Relaxed crystal structures

Y2Mn2NiSi3 (P4/nmm), relaxed in PBEsol:
{"group": "P4/nmm", "origin": 2, "cell": {"a": 3.881, "c": 16.92}, "sites": [["Ni", "2a", 0.75, 0.25, 0], ["Mn", "4f", 0.75, 0.25, 0.2913], ["Y", "2c", 0.25, 0.25, 0.8579], ["Y", "2c", 0.25, 0.25, 0.4292], ["Si", "2c", 0.25, 0.25, 0.069], ["Si", "2c", 0.25, 0.25, 0.2136], ["Si", "2c", 0.25, 0.25, 0.6259]]}
